Relaxed point defects in IrScSb2Sr4O12 (R-3)

Each is one defect in a periodic cell, named by the atoms that it adds and removes. Nearby atoms may have rearranged, and its site needn't be the most stable one. Unless it was free, the lattice is the bulk crystal's, which may come from another functional.

Ir in place of one O atom (Ir4O35Sb6Sc3Sr12, charge -3), loosely relaxed in r2SCAN:
60
Lattice="-2.8542 -1.6479 -9.1141 -8.5626 -4.9436 0 -8.5626 4.9436 0" pbc="T T T"
Sr -11.533 -2.71 -8.299
O -4.705 -0.937 -8.322
O -10 -0.804 -8.152
O -15.965 -1.181 -8.088
O -13.035 -0.599 -8.091
Sr -14.062 1.66 -8.104
O -7.322 -0.389 -7.981
Sr -8.73 1.651 -7.885
O -13.93 -3.241 -7.829
O -7.913 -3.183 -7.801
O -11.417 1.913 -7.795
Ir -10.607 -5.013 -7.318
Sb -5.689 -0.021 -6.903
Sb -16.899 0.025 -6.808
Sb -11.427 0.038 -6.764
O -11.619 -1.842 -5.921
O -5.856 -1.749 -5.925
Sr -8.506 -1.594 -5.88
Sr -14.178 -1.759 -5.803
O -15.309 0.422 -5.812
O -12.774 -4.56 -5.674
O -9.754 0.565 -5.686
O -17.1 -1.631 -5.64
O -6.877 0.913 -5.629
Sr -11.497 3.053 -5.484
O -9.506 -3.857 -5.436
O -12.609 0.817 -5.26
Sc -11.329 -3.357 -4.684
Sc -14.294 1.63 -4.518
Sc -8.533 1.639 -4.524
O -7.432 -2.586 -3.638
O -13.1 -2.538 -3.586
O -10.286 2.155 -3.469
O -10.195 -2.079 -3.438
O -2.601 -0.077 -3.387
Sr -5.678 0.032 -3.439
O -4.487 -2.116 -3.346
Sr -17.14 -0.017 -3.341
O -8.182 0.028 -3.324
O -7.33 2.77 -3.261
Sr -11.547 -0.064 -3.228
O -14.235 0.091 -3.102
Sb -8.588 -1.618 -2.389
Sb -11.436 3.225 -2.279
Sb -14.314 -1.684 -2.247
O -8.947 -3.294 -1.454
O -5.949 1.464 -1.413
O -9.799 -0.45 -1.282
O -9.826 3.644 -1.285
Sr -11.445 -3.346 -1.246
O -12.751 -1.314 -1.17
O -7.004 -1.223 -1.187
O -11.918 1.601 -1.235
Sr -8.455 1.7 -1.091
O -3.882 -0.622 -1.043
Sr -14.414 1.564 -0.969
O -15.474 -0.83 -0.853
Ir -11.482 -0.045 -0.066
Ir -8.622 -4.812 -0.006
Ir -5.613 -0.035 -0.035

Ir in place of one O atom (Ir4O35Sb6Sc3Sr12, charge +2, atomic moments summing to 1 μB), loosely relaxed in r2SCAN:
60
Lattice="-2.8542 -1.6479 -9.1141 -8.5626 -4.9436 0 -8.5626 4.9436 0" pbc="T T T"
Ir -14.277 -1.641 -9.101
Ir -2.861 -1.651 -9.025
Ir -10.072 -4.782 -8.442
O -14.256 -3.568 -8.244
O -8.596 -3.355 -8.219
O -10.276 -1.035 -8.106
O -11.08 1.564 -8.129
Sr -5.826 -3.329 -8.006
Sr -11.91 -2.882 -7.923
O -4.495 -1.262 -7.883
Sr -8.455 1.559 -7.948
O -15.77 -1.231 -7.781
O -13.022 -0.577 -7.801
O -7.329 -0.816 -7.744
Sb -5.725 -0.042 -6.841
Sb -11.388 0.053 -6.829
Sb -17.064 -0.124 -6.657
O -12.727 -4.22 -5.902
O -9.815 0.645 -5.869
O -15.51 0.708 -5.907
O -6.922 1.063 -5.754
Sr -8.565 -1.67 -5.689
Sr -2.888 -1.615 -5.665
O -11.557 -1.536 -5.662
O -12.6 1.102 -5.729
Sr -14.248 -1.656 -5.647
O -5.884 -1.51 -5.557
O -9.617 -3.908 -5.455
O -17.332 -1.605 -5.486
Sc -11.357 -3.323 -4.555
Sc -14.272 1.643 -4.579
Sc -8.542 1.564 -4.518
O -8.352 -0.226 -3.566
O -14.1 -0.16 -3.527
O -2.715 -0.159 -3.5
O -13.008 -2.723 -3.366
Sr -11.36 -0.073 -3.402
Sr -5.683 -0.018 -3.427
O -7.341 -2.832 -3.302
O -4.357 -2.355 -3.334
Sr -17.158 -0.077 -3.313
O -10.158 2.164 -3.311
O -7.21 2.516 -3.259
O -10.14 -2.353 -3.172
Sb -14.264 -1.679 -2.278
Sb -8.544 -1.661 -2.258
Sb -11.419 3.263 -2.279
O -6.875 -1 -1.414
O -12.693 -0.876 -1.351
Sr -14.051 1.463 -1.431
O -9.913 3.973 -1.251
Sr -11.475 -3.3 -1.184
O -15.6 -0.586 -1.232
O -4.111 -0.544 -1.164
O -9.736 -0.432 -1.206
Sr -8.519 1.73 -1.133
O -11.664 1.819 -0.93
O -5.816 1.827 -0.941
O -8.881 -3.058 -0.824
Ir -5.748 -0.022 -0.042

Ir in place of one Sr atom (Ir4O36Sb6Sc3Sr11, charge +1), loosely relaxed in r2SCAN:
60
Lattice="-2.8542 -1.6479 -9.1141 -8.5626 -4.9436 0 -8.5626 4.9436 0" pbc="T T T"
Ir -14.269 -1.66 -9.1
Ir -19.955 -1.645 -9.1
O -4.557 -0.887 -8.214
O -10.043 -5.32 -8.143
O -10.293 -1.073 -8.083
O -15.958 -1.041 -8.068
Sr -8.499 1.684 -8.073
Sr -5.675 -3.164 -8.006
O -13.07 -0.386 -7.964
Sr -11.484 -3.398 -7.944
O -7.308 -0.449 -7.938
O -8.171 -3.244 -7.849
O -14.049 -3.202 -7.731
O -11.08 1.81 -7.678
Sb -8.574 -4.922 -6.869
Sb -11.482 -0.102 -6.895
Sb -5.674 -0.034 -6.826
O -5.988 -1.715 -5.869
O -17.482 -1.681 -5.834
Sr -8.519 -1.675 -5.773
O -11.717 -1.643 -5.767
O -9.924 0.614 -5.763
O -12.716 -4.461 -5.722
O -9.753 -3.9 -5.678
Sr -14.284 -1.713 -5.694
O -15.577 0.434 -5.71
Ir -10.809 2.389 -5.695
O -6.924 0.898 -5.574
O -12.452 1.114 -5.608
Sc -11.425 -3.394 -4.559
Sc -5.698 -3.25 -4.54
Sc -8.441 1.631 -4.482
O -10.28 2.409 -3.651
O -7.38 -2.568 -3.558
O -13.088 -2.655 -3.461
Sr -8.591 -4.908 -3.416
O -10.13 -2.166 -3.364
O -7.281 2.814 -3.376
Sr -11.447 -0.058 -3.339
O -14.01 -0.007 -3.336
Sr -5.712 -0.02 -3.326
O -4.501 -2.167 -3.246
O -8.423 0.047 -3.243
O -2.605 0.065 -3.192
Sb -8.569 -1.681 -2.262
Sb -14.273 -1.648 -2.264
Sb -2.876 -1.639 -2.28
O -8.824 -3.431 -1.359
O -11.596 1.532 -1.38
O -6.941 -1.201 -1.215
O -6.085 1.636 -1.228
Sr -11.394 -3.314 -1.15
O -12.671 -1.208 -1.146
Sr -8.6 1.54 -1.115
Sr -14.201 1.623 -1.104
O -9.829 3.665 -1.119
O -15.395 -0.613 -1.014
O -3.989 -0.638 -0.964
O -9.693 -0.742 -0.917
Ir -5.705 -0.008 -0.001

Ir in place of one Sb atom (Ir4O36Sb5Sc3Sr12, charge -2), loosely relaxed in r2SCAN:
60
Lattice="-2.8542 -1.6479 -9.1141 -8.5626 -4.9436 0 -8.5626 4.9436 0" pbc="T T T"
Ir -11.408 -6.572 -9.092
Ir -14.262 -1.665 -9.11
Ir -8.579 -1.648 -9.113
Sr -14.267 1.649 -8.245
O -10.102 -5.368 -7.978
O -13.868 -3.397 -7.999
Sr -11.412 -3.296 -8.02
O -8.164 -3.349 -7.986
O -15.927 -1.141 -7.965
O -4.543 -1.136 -7.99
O -12.989 -0.45 -7.996
O -11.031 1.591 -7.978
Sr -8.565 1.648 -8.014
O -10.242 -1.125 -7.945
O -7.298 -0.481 -7.949
Sb -8.554 -4.935 -6.84
Sb -11.428 0.01 -6.837
Sb -5.702 -0.009 -6.839
Sr -14.279 -1.637 -5.764
O -11.767 -1.607 -5.77
Sr -8.554 -1.635 -5.776
O -6.934 1.098 -5.781
O -12.721 -4.418 -5.744
O -9.77 -3.839 -5.737
O -17.438 -1.594 -5.742
O -6.035 -1.572 -5.701
O -15.577 0.515 -5.75
O -9.876 0.517 -5.728
O -12.637 1.06 -5.716
Sr -11.419 3.291 -5.55
Sc -5.724 -3.294 -4.56
Sc -11.41 -3.278 -4.546
Sc -8.554 1.643 -4.546
O -7.391 -2.767 -3.392
O -13.06 -2.707 -3.389
O -4.437 -2.27 -3.42
O -10.127 -2.097 -3.392
O -13.967 -0.063 -3.384
O -8.173 -0.066 -3.398
O -2.595 0.031 -3.428
O -10.088 2.228 -3.415
O -7.233 2.776 -3.393
Sr -17.231 -0.088 -3.269
Sr -5.568 -0.055 -3.282
Sr -11.451 0.15 -3.282
Sb -14.273 -1.648 -2.271
Sb -8.563 -1.643 -2.291
Ir -2.856 -1.649 -2.269
O -4.086 -0.398 -1.151
O -11.879 1.597 -1.153
O -9.719 3.76 -1.151
Sr -11.41 -3.319 -1.115
Sr -5.692 -3.281 -1.124
O -8.948 -3.223 -1.137
O -12.71 -1.205 -1.119
O -6.996 -1.191 -1.146
O -15.448 -0.517 -1.124
O -9.736 -0.511 -1.145
Sr -8.592 1.67 -1.124
O -6.111 1.725 -1.114

Ir in place of one Sb atom (Ir4O36Sb5Sc3Sr12, charge -1, atomic moments summing to 0.9 μB), loosely relaxed in r2SCAN:
60
Lattice="-2.8542 -1.6479 -9.1141 -8.5626 -4.9436 0 -8.5626 4.9436 0" pbc="T T T"
Ir -11.422 -6.581 -9.112
Sr -14.269 1.645 -8.108
O -10.118 -5.403 -7.98
O -13.888 -3.375 -8.01
O -8.184 -3.356 -7.991
Sr -11.415 -3.298 -8.019
O -15.919 -1.139 -7.959
O -10.216 -1.124 -7.959
O -4.541 -1.119 -8.002
O -12.977 -0.468 -7.998
O -11.033 1.589 -7.99
Sr -8.562 1.647 -8.017
O -7.303 -0.491 -7.943
Sb -8.559 -4.941 -6.845
Sb -11.419 0.005 -6.845
Sb -5.705 0.001 -6.847
O -12.722 -4.405 -5.754
Sr -14.275 -1.635 -5.763
O -11.746 -1.601 -5.761
Sr -8.553 -1.64 -5.768
O -15.584 0.533 -5.751
O -6.933 1.088 -5.765
O -9.781 -3.862 -5.737
O -17.432 -1.594 -5.736
O -6.009 -1.575 -5.707
O -9.886 0.531 -5.721
O -12.648 1.061 -5.739
Sr -2.855 -1.648 -5.623
Sc -11.416 -3.28 -4.554
Sc -5.717 -3.299 -4.56
Sc -8.553 1.65 -4.549
O -13.059 -2.709 -3.394
O -7.362 -2.742 -3.392
O -4.394 -2.25 -3.414
O -10.114 -2.132 -3.394
O -13.963 -0.057 -3.386
O -8.205 -0.058 -3.397
O -2.599 -0.007 -3.425
O -10.127 2.25 -3.408
O -7.242 2.779 -3.39
Sr -17.207 -0.056 -3.304
Sr -5.609 -0.044 -3.318
Sr -11.435 0.109 -3.308
Sb -14.274 -1.647 -2.275
Sb -8.562 -1.643 -2.288
Ir -2.853 -1.645 -2.252
O -6.99 -1.187 -1.153
O -9.743 -0.511 -1.153
Sr -11.413 -3.307 -1.107
Sr -5.701 -3.29 -1.114
O -8.946 -3.231 -1.145
O -12.709 -1.184 -1.134
O -15.465 -0.523 -1.137
O -4.049 -0.45 -1.113
O -11.859 1.673 -1.091
Sr -8.578 1.665 -1.106
O -6.09 1.713 -1.126
O -9.795 3.743 -1.097
Ir -11.408 -0.002 -0.009
Ir -5.712 -0.008 -0.011

Sb in place of one O atom (Ir3O35Sb7Sc3Sr12, charge +1), loosely relaxed in r2SCAN:
60
Lattice="-2.8542 -1.6479 -9.1141 -8.5626 -4.9436 0 -8.5626 4.9436 0" pbc="T T T"
Ir -8.58 -1.706 -9.036
O -4.694 -0.946 -8.296
O -15.992 -0.849 -8.296
Sb -10.442 -4.699 -8.221
O -10.288 -0.905 -8.129
Sr -5.69 -3.234 -8.019
O -12.981 -0.351 -8.004
O -7.357 -0.421 -7.983
Sr -8.541 1.733 -8.017
Sr -12.138 -2.593 -7.816
O -11.088 1.834 -7.768
O -14.453 -3.114 -7.679
O -8.127 -3.077 -7.618
Sb -5.734 -0.019 -6.873
Sb -11.363 0.13 -6.823
Sb -16.896 0.028 -6.728
O -12.648 -4.357 -5.916
O -5.829 -1.705 -5.872
O -17.109 -1.739 -5.83
O -15.309 0.444 -5.778
Sr -8.5 -1.626 -5.656
O -11.645 -1.531 -5.721
O -9.777 0.525 -5.748
O -12.509 1.06 -5.572
Sr -11.383 3.279 -5.613
Sr -14.306 -1.764 -5.508
O -6.856 0.772 -5.476
O -9.566 -4.05 -5.389
Sc -11.327 -3.308 -4.57
Sc -14.207 1.642 -4.583
Sc -8.514 1.58 -4.535
O -10.162 2.365 -3.562
O -13.014 -2.686 -3.451
O -10.075 -2.118 -3.459
Sr -11.377 -0.049 -3.453
O -7.27 -2.65 -3.414
O -4.379 -2.18 -3.409
O -13.985 -0.079 -3.351
O -7.221 2.719 -3.384
Sr -17.127 -0.106 -3.343
Sr -5.687 -0.032 -3.336
O -2.681 -0.016 -3.301
O -8.227 -0.041 -3.165
Sb -14.268 -1.716 -2.264
Sb -11.404 3.242 -2.294
Sb -8.585 -1.744 -2.236
O -9.1 -3.514 -1.495
O -11.633 1.451 -1.485
Sr -14.073 1.506 -1.402
O -5.993 1.515 -1.308
Sr -11.581 -3.407 -1.193
O -12.731 -1.221 -1.114
O -15.481 -0.683 -1.087
O -9.78 -0.684 -1.079
Sr -8.548 1.571 -1.146
O -9.904 3.587 -1.128
O -4.092 -0.817 -1.01
O -7.027 -1.51 -0.864
Ir -0.072 0.007 -0.091
Ir -11.505 0.029 -0.046

Sb in place of one O atom (Ir3O35Sb7Sc3Sr12, charge +3), loosely relaxed in r2SCAN:
60
Lattice="-2.8542 -1.6479 -9.1141 -8.5626 -4.9436 0 -8.5626 4.9436 0" pbc="T T T"
Ir -11.372 -6.559 -9.084
Sr -5.527 -2.336 -8.514
O -7.083 -0.448 -8.178
O -9.942 -5.457 -8.15
O -13.861 -3.403 -8.057
Sr -11.397 -3.33 -8.067
O -11.196 1.489 -8.033
O -8.126 -3.294 -7.889
O -10.218 -1.134 -7.944
Sr -8.658 1.59 -7.946
O -15.652 -1.271 -7.814
O -13.095 -0.751 -7.724
O -4.067 -0.739 -7.657
Sb -14.829 0.404 -7.162
Sb -11.416 -0.045 -6.784
Sb -5.736 0.078 -6.786
Sb -8.864 -5.041 -6.624
O -7.144 1.039 -5.854
O -10.073 -3.822 -5.835
O -5.982 -1.645 -5.811
Sr -8.62 -1.635 -5.738
O -9.91 0.514 -5.706
Sr -3.053 -1.669 -5.605
O -11.688 -1.597 -5.61
O -12.648 0.987 -5.642
O -9.171 3.229 -5.611
O -13.017 -4.262 -5.464
Sr -14.158 -2.005 -5.443
Sc -11.445 -3.323 -4.466
Sc -5.652 -3.255 -4.456
Sc -8.644 1.57 -4.484
O -14.194 -0.17 -3.584
O -7.36 -2.783 -3.474
O -2.57 -0.207 -3.503
O -10.069 -2.296 -3.351
O -8.228 -0.153 -3.448
Sr -11.453 -0.11 -3.425
O -7.254 2.612 -3.358
O -13.016 -2.689 -3.241
O -4.42 -2.332 -3.234
Sr -17.146 -0.036 -3.204
Sr -5.723 0.004 -3.245
O -10.231 2.05 -3.198
Sb -8.524 -1.687 -2.291
Sb -14.341 -1.638 -2.246
Sb -11.403 3.264 -2.249
O -12.758 -0.866 -1.32
O -4.079 -0.361 -1.316
O -9.765 3.901 -1.258
Sr -11.437 -2.997 -1.196
O -15.54 -0.49 -1.213
O -9.762 -0.545 -1.239
O -8.903 -3.241 -1.11
O -6.964 -1.19 -1.142
Sr -8.583 1.634 -1.075
Sr -14.215 1.639 -1.033
O -6.091 1.802 -0.997
O -11.7 1.922 -0.718
Ir -11.374 -0.063 -0.022
Ir -5.656 0.014 -0.012

Sb in place of one O atom (Ir3O35Sb7Sc3Sr12, charge -1), loosely relaxed in r2SCAN:
60
Lattice="-2.8542 -1.6479 -9.1141 -8.5626 -4.9436 0 -8.5626 4.9436 0" pbc="T T T"
Ir -8.519 -1.613 -9.073
Sr -11.569 -2.497 -8.343
O -4.748 -1.038 -8.337
O -10.131 -0.525 -8.244
O -15.965 -1.016 -8.14
O -12.971 -0.485 -7.964
O -7.314 -0.346 -7.999
Sr -14.198 1.639 -8.023
Sr -8.647 1.735 -7.93
O -13.89 -3.225 -7.8
O -11.456 1.842 -7.661
Sb -10.703 -5.05 -7.632
O -8.023 -3.025 -7.63
Sb -5.665 -0.023 -6.891
Sb -11.408 0.089 -6.816
Sb -16.915 0.095 -6.716
O -11.441 -1.704 -5.968
O -5.839 -1.733 -5.876
O -15.253 0.404 -5.817
O -9.849 0.621 -5.779
Sr -14.168 -1.796 -5.718
Sr -8.483 -1.533 -5.718
O -6.949 0.887 -5.685
O -17.106 -1.627 -5.649
O -4.314 0.475 -5.541
O -12.579 0.787 -5.431
Sr -11.534 3.085 -5.409
O -9.353 -3.842 -5.274
Sc -11.269 -3.371 -4.683
Sc -8.532 1.636 -4.581
Sc -14.282 1.603 -4.531
O -7.329 -2.648 -3.502
O -12.956 -2.486 -3.542
O -10.232 2.203 -3.452
O -4.464 -2.172 -3.357
O -10.183 -2.135 -3.417
O -8.274 -0.063 -3.405
Sr -5.707 0.008 -3.449
O -7.195 2.673 -3.357
Sr -17.105 -0.116 -3.331
Sr -11.477 -0.077 -3.299
O -2.615 -0.08 -3.308
O -14.14 0.043 -3.16
Sb -8.602 -1.698 -2.361
Sb -14.236 -1.691 -2.261
Sb -11.474 3.195 -2.243
O -8.978 -3.458 -1.473
O -5.836 1.462 -1.437
O -9.842 -0.517 -1.295
O -11.921 1.498 -1.321
Sr -8.426 1.636 -1.317
Sr -11.507 -3.383 -1.236
O -7.056 -1.129 -1.183
Sr -5.807 -3.314 -1.112
O -12.732 -1.255 -1.056
O -9.932 3.473 -1.146
O -15.517 -0.895 -0.963
O -4.039 -0.722 -0.982
Ir -0.146 -0.075 -0.101
Ir -11.47 -0.008 -0.014

Sb in place of one O atom (Ir3O35Sb7Sc3Sr12, charge -3), loosely relaxed in r2SCAN:
60
Lattice="-2.8542 -1.6479 -9.1141 -8.5626 -4.9436 0 -8.5626 4.9436 0" pbc="T T T"
O -16.212 -1.192 -8.43
Sr -11.341 -3.052 -8.197
O -13.011 -0.756 -8.157
O -10.123 -0.814 -8.192
Sr -8.693 1.512 -8.188
O -10.271 -5.214 -8.135
O -13.899 -3.502 -8.117
Sr -14.082 1.464 -7.966
O -11.234 1.749 -7.966
O -4.544 -1.18 -7.926
O -7.317 -0.506 -7.912
O -8.351 -3.248 -7.823
Sb -17.267 -0.201 -6.987
Sb -5.752 -0.069 -6.837
Sb -11.333 0.051 -6.718
Sr -13.686 -2.096 -6.163
O -9.151 2.937 -6.239
O -11.266 -1.959 -5.949
Sr -2.879 -1.529 -5.872
O -12.809 -4.413 -5.693
Sr -8.59 -1.854 -5.734
O -6.017 -1.58 -5.659
O -6.886 1.093 -5.722
O -9.708 0.341 -5.6
O -9.934 -4.355 -5.536
Sb -15.372 0.018 -5.359
O -12.341 1.373 -5.153
Sc -8.578 1.752 -4.68
Sc -11.354 -3.35 -4.528
Sc -5.446 -3.005 -4.31
O -13.124 -2.465 -3.685
O -10.07 -2.149 -3.454
O -10.236 2.53 -3.517
O -7.344 -2.596 -3.352
Sr -5.828 0.251 -3.419
Sr -11.311 0.059 -3.336
O -8.316 0.103 -3.314
O -7.384 2.751 -3.225
Sr -8.732 -4.883 -3.074
O -4.573 -1.783 -3.029
O -13.806 0.231 -3.043
O -2.7 0.16 -3.048
Sb -14.299 -1.555 -2.374
Sb -8.582 -1.564 -2.308
Sb -2.857 -1.595 -2.174
O -11.722 1.581 -1.324
O -5.962 1.631 -1.346
O -9.015 -3.132 -1.18
O -12.767 -1.397 -1.185
O -9.792 -0.495 -1.19
Sr -5.75 -3.179 -1.115
O -7.058 -1.075 -1.121
O -15.506 -0.512 -1.128
Sr -8.498 1.643 -1.091
O -9.799 3.701 -1.097
Sr -11.473 -3.384 -0.984
O -3.833 -0.748 -0.695
Ir -11.532 -0.105 -0.128
Ir -8.607 -4.862 -0.024
Ir -5.66 -0.006 -0.015

Sb in place of one O atom (Ir3O35Sb7Sc3Sr12, charge +2, atomic moments summing to 0.7 μB), loosely relaxed in r2SCAN:
60
Lattice="-2.8542 -1.6479 -9.1141 -8.5626 -4.9436 0 -8.5626 4.9436 0" pbc="T T T"
Ir -11.395 -6.575 -9.105
Sr -5.647 -2.465 -8.505
O -7.116 -0.456 -8.167
O -9.962 -5.496 -8.143
Sr -11.412 -3.358 -8.086
O -11.165 1.478 -8.06
O -13.875 -3.398 -8.021
O -8.223 -3.255 -7.961
O -10.27 -1.162 -7.966
Sr -8.624 1.651 -7.937
O -15.627 -1.224 -7.791
O -4.148 -0.807 -7.698
O -13.069 -0.738 -7.702
Sb -14.714 0.334 -6.869
Sb -11.389 -0.028 -6.778
Sb -5.745 0.039 -6.795
Sb -8.839 -4.972 -6.676
O -10.155 -3.849 -5.874
Sr -8.619 -1.661 -5.761
O -6.01 -1.66 -5.797
O -9.837 0.499 -5.764
O -7.126 1.012 -5.836
O -17.68 -1.688 -5.648
O -11.685 -1.561 -5.573
Sr -3.005 -1.61 -5.646
O -12.541 1.059 -5.608
O -13.007 -4.307 -5.471
Sr -14.15 -2.084 -5.385
Sc -11.445 -3.317 -4.465
Sc -8.64 1.595 -4.513
Sc -14.195 1.684 -4.43
O -7.368 -2.792 -3.484
O -14.108 -0.157 -3.534
O -2.553 -0.187 -3.506
O -8.245 -0.147 -3.455
O -10.068 -2.306 -3.361
Sr -11.434 -0.098 -3.39
O -7.242 2.634 -3.368
O -4.428 -2.274 -3.258
O -10.224 2.083 -3.264
O -13.021 -2.713 -3.212
Sr -17.144 -0.047 -3.229
Sr -5.74 -0.005 -3.248
Sb -8.53 -1.692 -2.304
Sb -11.404 3.269 -2.278
Sb -14.334 -1.62 -2.225
O -12.744 -0.9 -1.266
O -9.779 -0.555 -1.262
O -4.108 -0.372 -1.329
O -9.792 3.896 -1.267
Sr -11.438 -3.033 -1.167
O -6.981 -1.187 -1.163
O -15.55 -0.437 -1.242
O -8.92 -3.237 -1.111
Sr -8.608 1.637 -1.083
Sr -14.174 1.675 -0.969
O -6.129 1.867 -0.973
O -11.678 1.894 -0.839
Ir -11.359 -0.047 0
Ir -5.711 0.04 -0.024

Sb in place of one Sr atom (Ir3O36Sb7Sc3Sr11, charge +1), loosely relaxed in r2SCAN:
60
Lattice="-2.8542 -1.6479 -9.1141 -8.5626 -4.9436 0 -8.5626 4.9436 0" pbc="T T T"
Ir -14.267 -1.642 -9.102
Ir -8.557 -1.647 -9.105
Sb -5.718 -3.297 -8.39
O -10.073 -5.402 -8.065
O -13.892 -3.432 -8.092
O -10.279 -1.087 -8.068
O -8.098 -3.371 -8.018
Sr -11.41 -3.296 -8.047
O -4.555 -1.201 -7.992
O -13.021 -0.386 -7.996
Sr -8.551 1.642 -8.034
O -15.867 -1.164 -7.877
O -7.324 -0.509 -7.895
O -11.031 1.642 -7.934
Sb -17.111 -0.013 -6.847
Sb -11.411 0.019 -6.849
Sb -5.715 -0.002 -6.849
Sr -2.881 -1.655 -5.867
O -12.703 -4.399 -5.796
O -9.817 -3.876 -5.801
Sr -8.529 -1.662 -5.772
Sr -14.267 -1.607 -5.764
O -11.72 -1.611 -5.784
O -9.849 0.509 -5.755
O -17.492 -1.599 -5.735
O -6.912 1.113 -5.75
O -5.973 -1.511 -5.618
O -15.666 0.519 -5.624
O -12.568 1.033 -5.622
Sc -11.415 -3.294 -4.598
Sc -5.703 -3.293 -4.603
Sc -8.559 1.653 -4.585
Sr -8.499 -4.895 -3.412
O -13.027 -2.703 -3.399
O -7.307 -2.691 -3.382
O -10.076 -2.21 -3.428
Sr -11.406 -0.066 -3.425
O -13.968 -0.039 -3.384
O -8.272 -0.047 -3.416
Sr -5.77 0.014 -3.42
O -7.244 2.752 -3.392
O -4.432 -2.179 -3.261
O -2.526 -0.027 -3.304
O -10.176 2.188 -3.286
Sb -14.269 -1.643 -2.286
Sb -8.563 -1.642 -2.295
Sb -11.412 3.295 -2.296
O -8.938 -3.238 -1.156
O -6.987 -1.146 -1.173
O -15.493 -0.536 -1.17
O -9.786 -0.513 -1.198
Sr -5.758 -3.304 -1.134
Sr -11.412 -3.243 -1.122
O -12.711 -1.142 -1.148
Sr -8.523 1.619 -1.117
O -6.048 1.711 -1.135
O -3.911 -0.593 -0.881
O -11.795 1.852 -0.87
O -9.974 3.691 -0.891
Ir -0.005 -0.002 -0.005

Sb in place of one Sc atom (Ir3O36Sb7Sc2Sr12, charge +2), loosely relaxed in r2SCAN:
60
Lattice="-2.8542 -1.6479 -9.1141 -8.5626 -4.9436 0 -8.5626 4.9436 0" pbc="T T T"
Sr -14.265 1.646 -8.086
O -13.916 -3.352 -7.974
O -8.173 -3.375 -7.984
Sr -11.415 -3.291 -8.044
O -4.517 -1.134 -7.955
O -12.964 -0.461 -7.987
O -11.066 1.605 -7.951
Sr -8.563 1.636 -8.023
O -10.129 -5.438 -7.943
O -15.908 -1.122 -7.93
O -10.192 -1.108 -7.936
O -7.275 -0.512 -7.95
Sb -17.111 0.006 -6.836
Sb -11.427 0.006 -6.843
Sb -5.707 -0.014 -6.849
Sr -14.279 -1.732 -5.791
Sr -8.626 -1.596 -5.795
Sr -11.348 3.329 -5.801
O -12.766 -4.42 -5.713
O -9.76 -3.888 -5.714
O -6.058 -1.7 -5.69
O -17.361 -1.569 -5.695
O -11.726 -1.567 -5.714
O -15.472 0.545 -5.696
O -9.943 0.59 -5.703
O -6.956 0.985 -5.715
O -12.715 1.147 -5.692
Sc -11.416 -3.296 -4.566
Sb -5.71 -3.297 -4.557
Sc -8.564 1.648 -4.549
O -7.265 -2.8 -3.417
O -13.026 -2.631 -3.404
O -10.037 -2.239 -3.412
O -4.507 -2.194 -3.422
O -8.252 -0.082 -3.404
O -2.621 -0.079 -3.419
O -13.923 0.054 -3.42
O -10.22 2.238 -3.399
O -7.216 2.773 -3.401
Sr -8.634 -4.98 -3.315
Sr -11.355 -0.056 -3.323
Sr -5.701 0.084 -3.326
Sb -8.554 -1.654 -2.273
Sb -2.869 -1.655 -2.28
Sb -14.274 -1.633 -2.267
O -8.916 -3.248 -1.157
O -12.705 -1.138 -1.167
O -15.461 -0.52 -1.151
O -9.788 -0.537 -1.181
O -4.073 -0.527 -1.186
O -9.853 3.791 -1.172
Sr -11.419 -3.284 -1.094
O -7.016 -1.186 -1.129
Sr -8.564 1.644 -1.073
O -11.811 1.728 -1.129
O -6.062 1.701 -1.146
Sr -5.719 -3.297 -1.028
Ir -11.421 0.008 -0.001
Ir -5.706 -0.009 -0.001
Ir -0.001 0 0

Sb in place of one Sc atom (Ir3O36Sb7Sc2Sr12, charge +1, atomic moments summing to 0.9 μB), loosely relaxed in r2SCAN:
60
Lattice="-2.8542 -1.6479 -9.1141 -8.5626 -4.9436 0 -8.5626 4.9436 0" pbc="T T T"
Sr -14.27 1.643 -8.065
O -8.183 -3.376 -7.996
O -13.897 -3.345 -7.976
Sr -11.411 -3.293 -8.03
O -15.932 -1.137 -7.959
O -4.511 -1.138 -7.953
O -12.964 -0.468 -7.995
O -7.271 -0.479 -7.981
O -11.033 1.581 -7.998
Sr -8.559 1.638 -8.027
O -10.143 -5.436 -7.947
O -10.191 -1.13 -7.94
Sb -11.41 -0.002 -6.855
Sb -5.709 0.002 -6.854
Sb -17.128 -0.005 -6.845
Sr -14.266 -1.708 -5.788
Sr -8.617 -1.616 -5.789
Sr -2.81 -1.612 -5.798
O -12.756 -4.41 -5.721
O -9.781 -3.882 -5.729
O -17.409 -1.589 -5.71
O -11.72 -1.581 -5.723
O -6.075 -1.619 -5.724
O -15.535 0.508 -5.736
O -9.903 0.56 -5.723
O -6.949 1.04 -5.733
O -12.65 1.121 -5.742
Sc -11.416 -3.297 -4.558
Sb -5.709 -3.296 -4.557
Sc -8.564 1.648 -4.557
O -7.331 -2.773 -3.37
O -13.032 -2.686 -3.384
O -10.078 -2.209 -3.392
O -4.445 -2.157 -3.381
O -8.259 -0.069 -3.394
O -2.573 -0.06 -3.404
O -13.907 -0.028 -3.388
O -10.198 2.232 -3.384
O -7.226 2.763 -3.393
Sr -17.173 -0.037 -3.318
Sr -11.365 -0.032 -3.327
Sr -5.713 0.06 -3.328
Sb -14.272 -1.651 -2.261
Sb -8.571 -1.647 -2.26
Sb -2.853 -1.644 -2.27
O -15.468 -0.513 -1.157
O -9.79 -0.516 -1.178
O -4.049 -0.512 -1.156
O -9.837 3.789 -1.168
Sr -11.422 -3.287 -1.089
O -8.949 -3.226 -1.113
O -12.709 -1.17 -1.135
O -7.017 -1.18 -1.121
Sr -8.569 1.646 -1.086
O -11.799 1.729 -1.117
O -6.083 1.695 -1.142
Sr -5.712 -3.292 -1.05
Ir -11.424 0.007 0
Ir -5.702 -0.008 -0.002
Ir -0.001 0 0
